Relaxed crystal structures

AgMgGaSe3 (Cm), relaxed in r2SCAN:
{"group": "Cm", "cell": {"a": 13.763, "b": 4.075, "c": 6.026, "beta": 115.64}, "sites": [["Ag", "2a", 0, 0, 0], ["Mg", "2a", 0.3275, 0, 0.3182], ["Ga", "2a", 0.6594, 0, 0.6714], ["Se", "2a", 0.1672, 0, 0.4395], ["Se", "2a", 0.4983, 0, 0.7183], ["Se", "2a", 0.8184, 0, 0.0563]]}

AgMgGaSe3 (Cc), relaxed in r2SCAN:
{"group": "Cc", "cell": {"a": 7.099, "b": 12.72, "c": 7.011, "beta": 106.16}, "sites": [["Ga", "4a", 0, 0.0793, 0], ["Ag", "4a", -0.0192, 0.4095, -0.0094], ["Mg", "4a", -0.0184, 0.7525, -0.0138], ["Se", "4a", 0.3457, 0.0868, 0.0982], ["Se", "4a", 0.3732, 0.4239, 0.1333], ["Se", "4a", 0.3556, 0.7311, 0.1091]]}

CdGa4As4S (R3m), relaxed in r2SCAN:
{"group": "R3m", "cell": {"a": 4.023, "c": 49.765}, "sites": [["Cd", "3a", 0, 0, 0], ["Ga", "3a", 0, 0, 0.1997], ["Ga", "3a", 0, 0, 0.4016], ["Ga", "3a", 0, 0, 0.5985], ["Ga", "3a", 0, 0, 0.8006], ["As", "3a", 0, 0, 0.052], ["As", "3a", 0, 0, 0.2493], ["As", "3a", 0, 0, 0.4512], ["As", "3a", 0, 0, 0.8502], ["S", "3a", 0, 0, 0.6448]]}

CdGa4As4S (Cm), relaxed in r2SCAN:
{"group": "Cm", "cell": {"a": 13.372, "b": 4.016, "c": 9.903, "beta": 119.05}, "sites": [["Cd", "2a", 0, 0, 0], ["Ga", "2a", 0.199, 0, 0.8037], ["Ga", "2a", 0.3957, 0, 0.5955], ["Ga", "2a", 0.5985, 0, 0.4091], ["Ga", "2a", 0.8049, 0, 0.2065], ["S", "2a", 0.3841, 0, 0.8262], ["As", "2a", 0.599, 0, 0.6588], ["As", "2a", 0.7963, 0, 0.4513], ["As", "2a", 0.0029, 0, 0.2646], ["As", "2a", 0.2115, 0, 0.056]]}

CuCd2GaTe4 (I-4), relaxed in r2SCAN:
{"group": "I-4", "cell": {"a": 6.323, "c": 12.405}, "sites": [["Cd", "2a", 0, 0, 0], ["Cd", "2c", 0, 0.5, 0.25], ["Ga", "2b", 0, 0, 0.5], ["Cu", "2d", 0, 0.5, 0.75], ["Te", "8g", 0.2804, 0.2465, 0.1281]]}

AgMg2GaTe4 (I-42m), relaxed in r2SCAN:
{"group": "I-42m", "cell": {"a": 6.434, "c": 12.453}, "sites": [["Ag", "2a", 0, 0, 0], ["Mg", "4d", 0, 0.5, 0.25], ["Ga", "2b", 0, 0, 0.5], ["Te", "8i", 0.2381, 0.2381, 0.379]]}

AgMg2GaTe4 (I-4), relaxed in r2SCAN:
{"group": "I-4", "cell": {"a": 6.355, "c": 12.77}, "sites": [["Mg", "2a", 0, 0, 0], ["Mg", "2c", 0, 0.5, 0.25], ["Ga", "2b", 0, 0, 0.5], ["Ag", "2d", 0, 0.5, 0.75], ["Te", "8g", 0.2612, 0.2618, 0.1214]]}
